Relaxed structures: P63/mmc Zn(0001) on Pnma Ir3Si4(100)

11 cells of Zn(0001) on 3 of Ir3Si4(100), with [5-4-10] along [011]; the film is strained by +1.0% and −3.5% in the plane and +3.0% along its normal. The learned potential PET-MAD placed the film on the substrate, for up to three pairs of terminations. DFT then relaxed up to 6 Å on each side of the interface, with the rest of the substrate held and the rest of the film rigid, and the same atoms of each slab alone.

The interface (Ir36Si48Zn55), relaxed in r2SCAN+rVV10:
139
Lattice="3.691 5.7901 0 -7.382 5.7901 0 0 0 43.2" pbc="T T F"
Si -6.463 6.241 6.94
Si -2.772 6.241 6.94
Si 0.919 6.241 6.94
Si -0.926 3.456 7.849
Si -4.617 9.246 7.849
Si -0.926 9.246 7.849
Ir -4.618 5.743 8.423
Ir -0.927 5.743 8.423
Ir 2.764 5.743 8.423
Ir -2.773 2.203 8.499
Ir 0.918 2.203 8.499
Ir -2.773 7.993 8.499
Si -2.772 4.491 9.434
Si 0.919 4.491 9.434
Si -2.773 10.281 9.434
Si -0.926 1.642 10.218
Si -4.617 7.432 10.218
Si -0.926 7.432 10.218
Ir -2.773 2.914 11.28
Ir 0.918 2.914 11.28
Ir -4.616 5.169 11.273
Ir -0.925 5.169 11.273
Ir 2.766 5.169 11.273
Ir -2.773 8.704 11.28
Si -6.461 6.434 11.842
Si -2.77 6.434 11.842
Si 0.921 6.434 11.842
Si -0.923 3.342 12.85
Si -4.614 9.132 12.85
Si -0.923 9.132 12.85
Si -4.614 5.942 13.625
Si -0.923 5.942 13.625
Si 2.768 5.942 13.625
Ir 0.923 1.764 13.969
Ir -2.768 7.555 13.969
Ir 0.923 7.555 13.969
Ir -4.614 4.026 15.154
Ir -0.923 4.026 15.154
Ir -4.614 9.816 15.154
Si -6.459 5.638 15.499
Si -2.768 5.638 15.499
Si 0.923 5.638 15.499
Si -2.768 2.448 16.273
Si 0.923 2.448 16.273
Si -2.768 8.238 16.273
Si -4.614 5.144 17.271
Si -0.923 5.144 17.271
Si 2.768 5.144 17.271
Ir -6.459 6.41 17.843
Ir -2.768 6.41 17.843
Ir 0.923 6.41 17.843
Ir -0.923 2.897 17.884
Ir -4.614 8.687 17.884
Ir -0.923 8.687 17.884
Si -2.768 4.149 18.9
Si 0.923 4.149 18.9
Si -2.768 9.939 18.9
Si -0.915 1.263 19.663
Si -4.604 7.047 19.668
Si -0.918 7.061 19.675
Ir -0.914 3.526 20.669
Ir -6.45 5.777 20.67
Ir -2.756 5.794 20.688
Ir 0.94 5.797 20.673
Ir -4.614 9.297 20.7
Ir -0.92 9.31 20.699
Si 0.92 2.23 21.291
Si -2.756 2.259 21.309
Si -2.76 8.04 21.327
Si -4.604 5.381 22.278
Si -0.889 5.386 22.252
Si 2.765 5.358 22.261
Si -0.87 2.834 23.001
Si -4.655 8.555 23.048
Si -0.906 8.585 23.073
Ir -6.504 7.012 23.426
Ir -2.771 7.063 23.479
Ir 0.979 7.14 23.465
Ir -4.623 4.726 24.496
Ir -0.714 4.72 24.464
Ir 2.609 4.707 24.506
Si -2.676 3.412 24.771
Si -2.817 9.09 24.791
Si 0.932 3.096 24.925
Zn -1.135 1.253 25.66
Zn -4.176 6.913 25.868
Zn -6.455 5.618 26.015
Zn -1.569 6.518 26.022
Zn 0.849 5.384 26.51
Zn -1.057 3.608 26.929
Zn -3.532 4.648 26.913
Zn -4.374 9.372 26.909
Zn 0.498 7.843 27.04
Zn 1.016 2.038 27.204
Zn -1.9 8.748 27.159
Zn -3.524 11.432 28.535
Zn -2.893 6.317 28.641
Zn 1.455 6.594 29.129
Zn -2.59 3.539 29.227
Zn 1.753 4.056 29.176
Zn -4.894 4.64 29.341
Zn -0.608 5.1 29.325
Zn -0.279 2.415 29.379
Zn -5.235 7.177 29.445
Zn -0.904 7.695 29.399
Zn -3.261 8.86 29.368
Zn -0.788 1.03 31.666
Zn 1.226 2.609 31.666
Zn -1.123 3.662 31.666
Zn -3.472 4.715 31.666
Zn 0.89 5.241 31.666
Zn -5.821 5.767 31.666
Zn -1.459 6.294 31.666
Zn -3.808 7.346 31.666
Zn 0.554 7.873 31.666
Zn -1.794 8.926 31.666
Zn -4.143 9.978 31.666
Zn -0.236 2.424 34.021
Zn -2.585 3.477 34.021
Zn 1.777 4.003 34.021
Zn -4.934 4.53 34.021
Zn -0.572 5.056 34.021
Zn -2.92 6.109 34.021
Zn 1.442 6.635 34.021
Zn -5.269 7.162 34.021
Zn -0.907 7.688 34.021
Zn -3.256 8.741 34.021
Zn -3.592 11.373 34.021
Zn -0.764 1.025 36.454
Zn 1.25 2.604 36.454
Zn -1.099 3.657 36.454
Zn -3.448 4.71 36.454
Zn 0.914 5.236 36.454
Zn -5.797 5.763 36.454
Zn -1.435 6.289 36.454
Zn -3.784 7.342 36.454
Zn 0.578 7.868 36.454
Zn -1.77 8.921 36.454
Zn -4.119 9.974 36.454

The strained slab of P63/mmc Zn(0001) alone (Zn55), relaxed in r2SCAN+rVV10:
55
Lattice="3.691 5.7901 0 -7.382 5.7901 0 0 0 23.04" pbc="T T F"
Zn -0.788 1.056 6.777
Zn 1.225 2.635 6.777
Zn -1.124 3.687 6.777
Zn -3.472 4.74 6.777
Zn 0.89 5.267 6.778
Zn -5.821 5.793 6.776
Zn -1.459 6.319 6.775
Zn -3.808 7.372 6.78
Zn 0.554 7.898 6.776
Zn -1.794 8.951 6.778
Zn -4.144 10.004 6.775
Zn -0.243 2.481 9.217
Zn -2.591 3.534 9.216
Zn 1.771 4.061 9.217
Zn -4.94 4.587 9.217
Zn -0.578 5.113 9.216
Zn -2.926 6.165 9.217
Zn 1.435 6.692 9.217
Zn -5.276 7.219 9.216
Zn -0.913 7.745 9.217
Zn -3.263 8.798 9.215
Zn -3.598 11.43 9.216
Zn -0.79 1.063 11.511
Zn 1.223 2.642 11.511
Zn -1.126 3.695 11.511
Zn -3.475 4.747 11.511
Zn 0.888 5.274 11.511
Zn -5.823 5.8 11.511
Zn -1.461 6.326 11.511
Zn -3.81 7.379 11.511
Zn 0.552 7.905 11.511
Zn -1.797 8.958 11.511
Zn -4.146 10.011 11.511
Zn -0.238 2.457 13.866
Zn -2.587 3.51 13.866
Zn 1.775 4.036 13.866
Zn -4.936 4.562 13.866
Zn -0.574 5.089 13.866
Zn -2.923 6.142 13.866
Zn 1.439 6.668 13.866
Zn -5.272 7.194 13.866
Zn -0.909 7.721 13.866
Zn -3.258 8.774 13.866
Zn -3.594 11.405 13.866
Zn -0.766 1.058 16.3
Zn 1.247 2.637 16.3
Zn -1.102 3.69 16.3
Zn -3.451 4.743 16.3
Zn 0.912 5.269 16.3
Zn -5.799 5.795 16.3
Zn -1.437 6.322 16.3
Zn -3.786 7.375 16.3
Zn 0.576 7.901 16.3
Zn -1.773 8.954 16.3
Zn -4.122 10.006 16.3

The interface (Ir36Si48Zn55), relaxed in r2SCAN+rVV10:
139
Lattice="3.691 5.7901 0 -7.382 5.7901 0 0 0 43.2" pbc="T T F"
Si -0.928 1.752 7.025
Si -4.619 7.542 7.025
Si -0.928 7.542 7.025
Ir -4.622 5.164 7.909
Ir -0.931 5.164 7.909
Ir 2.76 5.164 7.909
Ir -2.774 2.943 7.956
Ir 0.917 2.943 7.956
Ir -2.774 8.733 7.956
Si -6.467 6.415 8.35
Si -2.776 6.415 8.35
Si 0.915 6.415 8.35
Si -0.926 3.32 9.481
Si -4.617 9.11 9.481
Si -0.926 9.11 9.481
Si -4.616 5.943 10.195
Si -0.925 5.943 10.195
Si 2.766 5.943 10.195
Ir 0.921 1.72 10.585
Ir -2.77 7.51 10.585
Ir 0.921 7.51 10.585
Ir -4.615 4.027 11.76
Ir -0.924 4.027 11.76
Ir -4.615 9.817 11.76
Si -6.459 5.638 12.105
Si -2.768 5.638 12.105
Si 0.923 5.638 12.105
Si -2.768 2.448 12.879
Si 0.923 2.448 12.879
Si -2.768 8.238 12.879
Si -4.614 5.144 13.877
Si -0.923 5.144 13.877
Si 2.768 5.144 13.877
Ir -6.459 6.41 14.449
Ir -2.768 6.41 14.449
Ir 0.923 6.41 14.449
Ir -0.923 2.897 14.49
Ir -4.614 8.687 14.49
Ir -0.923 8.687 14.49
Si -2.768 4.149 15.506
Si 0.923 4.149 15.506
Si -2.768 9.939 15.506
Si -0.923 1.254 16.259
Si -4.614 7.044 16.259
Si -0.923 7.044 16.259
Ir -0.923 3.515 17.316
Ir -6.459 5.792 17.275
Ir -2.768 5.792 17.275
Ir 0.923 5.792 17.275
Ir -4.614 9.306 17.316
Ir -0.923 9.306 17.316
Si -2.768 2.249 17.888
Si 0.923 2.249 17.888
Si -2.768 8.039 17.888
Si -4.614 5.343 18.886
Si -0.923 5.343 18.886
Si 2.768 5.343 18.886
Si -0.925 2.745 19.661
Si -4.624 8.523 19.661
Si -0.925 8.532 19.661
Ir -6.473 6.92 20.011
Ir -2.762 6.917 20.004
Ir 0.931 6.908 19.981
Ir 2.741 4.635 21.185
Ir -4.648 4.676 21.17
Ir -0.922 4.658 21.194
Si 0.907 3.037 21.542
Si -2.775 3.058 21.488
Si -2.786 8.838 21.518
Si -6.449 6.211 22.317
Si -2.769 6.199 22.293
Si 0.889 6.167 22.286
Si -0.939 3.48 23.343
Si -4.63 9.309 23.326
Si -0.939 9.291 23.269
Ir -2.808 2.21 23.774
Ir 0.928 2.259 23.908
Ir -4.576 5.758 23.945
Ir 2.784 5.772 23.925
Ir -2.793 8.057 23.885
Ir -0.996 5.737 23.992
Si -2.795 4.363 24.829
Si 0.921 4.543 24.803
Si -2.754 10.277 24.78
Zn -4.745 7.771 25.861
Zn -0.591 7.899 25.911
Zn 1.882 7.124 26.009
Zn -2.634 6.485 26.089
Zn -6.836 6.377 26.239
Zn -4.592 4.915 26.682
Zn 0.304 2.963 26.764
Zn -0.314 5.438 26.763
Zn 2.413 4.603 27.008
Zn -2.77 8.972 26.964
Zn -2.226 3.666 27.193
Zn -3.749 6.572 28.527
Zn 0.585 7.127 28.453
Zn -6.155 7.526 28.961
Zn -5.797 4.981 29.172
Zn 0.872 4.395 29.263
Zn -1.435 5.543 29.278
Zn 2.88 5.99 29.299
Zn -4.141 9.099 29.301
Zn -1.139 2.764 29.418
Zn -3.477 3.914 29.419
Zn -1.787 8.079 29.351
Zn -1.681 1.397 31.671
Zn 0.333 2.976 31.671
Zn -2.016 4.029 31.671
Zn 2.346 4.555 31.671
Zn -4.365 5.082 31.671
Zn -0.003 5.608 31.671
Zn -6.714 6.134 31.671
Zn -2.352 6.661 31.671
Zn -4.701 7.713 31.671
Zn -0.338 8.24 31.671
Zn -2.687 9.293 31.671
Zn -1.129 2.791 34.026
Zn -3.478 3.844 34.026
Zn 0.884 4.37 34.026
Zn -5.827 4.897 34.026
Zn -1.465 5.423 34.026
Zn 2.898 5.95 34.026
Zn -3.813 6.476 34.026
Zn 0.549 7.002 34.026
Zn -6.162 7.529 34.026
Zn -1.8 8.055 34.026
Zn -4.149 9.108 34.026
Zn -1.657 1.392 36.459
Zn 0.356 2.971 36.459
Zn -1.992 4.024 36.459
Zn 2.37 4.551 36.459
Zn -4.341 5.077 36.459
Zn 0.021 5.603 36.459
Zn -6.69 6.13 36.459
Zn -2.328 6.656 36.459
Zn -4.677 7.709 36.459
Zn -0.315 8.235 36.459
Zn -2.663 9.288 36.459

The interface (Ir36Si48Zn55), relaxed in r2SCAN+rVV10:
139
Lattice="3.691 5.7901 0 -7.382 5.7901 0 0 0 43.2" pbc="T T F"
Si -0.922 2.576 6.843
Si -4.613 8.366 6.843
Si -0.922 8.366 6.843
Ir -6.46 6.978 7.182
Ir -2.769 6.978 7.182
Ir 0.922 6.978 7.182
Ir -4.615 4.546 8.238
Ir -0.924 4.546 8.238
Ir 2.767 4.546 8.238
Si -2.77 3.057 8.576
Si 0.922 3.057 8.576
Si -2.769 8.847 8.576
Si -6.458 6.178 9.346
Si -2.767 6.178 9.346
Si 0.924 6.178 9.346
Si -0.921 3.535 10.345
Si -4.612 9.325 10.345
Si -0.921 9.325 10.345
Ir -2.769 2.257 10.929
Ir 0.922 2.257 10.929
Ir -2.769 8.047 10.929
Ir -4.616 5.8 10.968
Ir -0.925 5.8 10.968
Ir 2.766 5.8 10.968
Si -2.768 4.536 11.974
Si 0.923 4.536 11.974
Si -2.768 10.326 11.974
Si -0.923 1.641 12.727
Si -4.614 7.431 12.727
Si -0.923 7.431 12.727
Ir -2.768 2.893 13.743
Ir 0.923 2.893 13.743
Ir -2.768 8.683 13.743
Ir -4.614 5.17 13.783
Ir -0.923 5.17 13.783
Ir 2.768 5.17 13.783
Si -6.459 6.436 14.356
Si -2.768 6.436 14.356
Si 0.923 6.436 14.356
Si -0.923 3.342 15.354
Si -4.614 9.132 15.354
Si -0.923 9.132 15.354
Si -4.614 5.942 16.128
Si -0.923 5.942 16.128
Si 2.768 5.942 16.128
Ir 0.923 1.764 16.473
Ir -2.768 7.555 16.473
Ir 0.923 7.555 16.473
Ir -4.614 4.026 17.657
Ir -0.923 4.026 17.657
Ir -4.614 9.816 17.657
Si -6.459 5.638 18.002
Si -2.768 5.638 18.002
Si 0.923 5.638 18.002
Si -2.768 2.448 18.776
Si 0.923 2.448 18.776
Si -2.768 8.238 18.776
Si -4.614 5.147 19.785
Si -0.928 5.148 19.779
Si 2.768 5.144 19.777
Ir 0.919 6.413 20.323
Ir -0.916 2.893 20.374
Ir -6.465 6.406 20.356
Ir -2.77 6.408 20.357
Ir -4.613 8.675 20.356
Ir -0.923 8.689 20.381
Si -2.766 4.146 21.42
Si 0.918 4.14 21.383
Si -2.774 9.936 21.415
Si -0.935 1.296 22.18
Si -4.634 7.07 22.181
Si -0.917 7.072 22.176
Ir 0.931 5.819 23.12
Ir -4.619 9.339 23.117
Ir -0.959 3.543 23.163
Ir -6.487 5.816 23.201
Ir -2.784 5.833 23.206
Ir -0.92 9.311 23.165
Si 0.903 2.298 23.839
Si -2.76 2.263 23.948
Si -2.794 8.112 23.861
Si -0.866 5.383 24.619
Si -4.648 5.325 24.654
Si 2.667 5.327 24.693
Zn -4.858 8.68 25.673
Zn -0.358 3.183 25.849
Zn -0.801 8.659 25.753
Zn -6.58 6.622 25.995
Zn -2.804 6.633 25.967
Zn 1.339 7.343 26.381
Zn -0.553 5.745 27.001
Zn 2.012 4.896 27.074
Zn -4.822 5.102 27.05
Zn -2.49 4.087 27.19
Zn -2.918 9.013 27.169
Zn -0.745 2.053 28.346
Zn -5.91 6.661 28.682
Zn 0.975 6.196 29.012
Zn -3.49 5.595 29.224
Zn -1.437 7.163 29.245
Zn -3.075 2.905 29.437
Zn 1.196 3.359 29.357
Zn -1.053 4.532 29.395
Zn -3.852 8.125 29.402
Zn -1.81 9.757 29.371
Zn -4.144 10.864 29.394
Zn 0.107 0.646 31.657
Zn -0.228 3.278 31.657
Zn -2.577 4.331 31.657
Zn 1.785 4.857 31.657
Zn -4.926 5.383 31.657
Zn -0.564 5.91 31.657
Zn -2.913 6.963 31.657
Zn 1.45 7.489 31.657
Zn -5.261 8.015 31.657
Zn -0.899 8.542 31.657
Zn -3.248 9.595 31.657
Zn -0.78 1.884 34.012
Zn -3.129 2.936 34.012
Zn 1.233 3.463 34.012
Zn -1.115 4.516 34.012
Zn -3.464 5.568 34.012
Zn 0.898 6.095 34.012
Zn -5.813 6.621 34.012
Zn -1.451 7.147 34.012
Zn -3.8 8.2 34.012
Zn -1.786 9.779 34.012
Zn -4.135 10.832 34.012
Zn 0.083 0.651 36.445
Zn -0.252 3.283 36.445
Zn -2.601 4.335 36.445
Zn 1.761 4.862 36.445
Zn -4.95 5.388 36.445
Zn -0.588 5.914 36.445
Zn -2.936 6.967 36.445
Zn 1.426 7.494 36.445
Zn -5.285 8.02 36.445
Zn -0.923 8.546 36.445
Zn -3.272 9.599 36.445
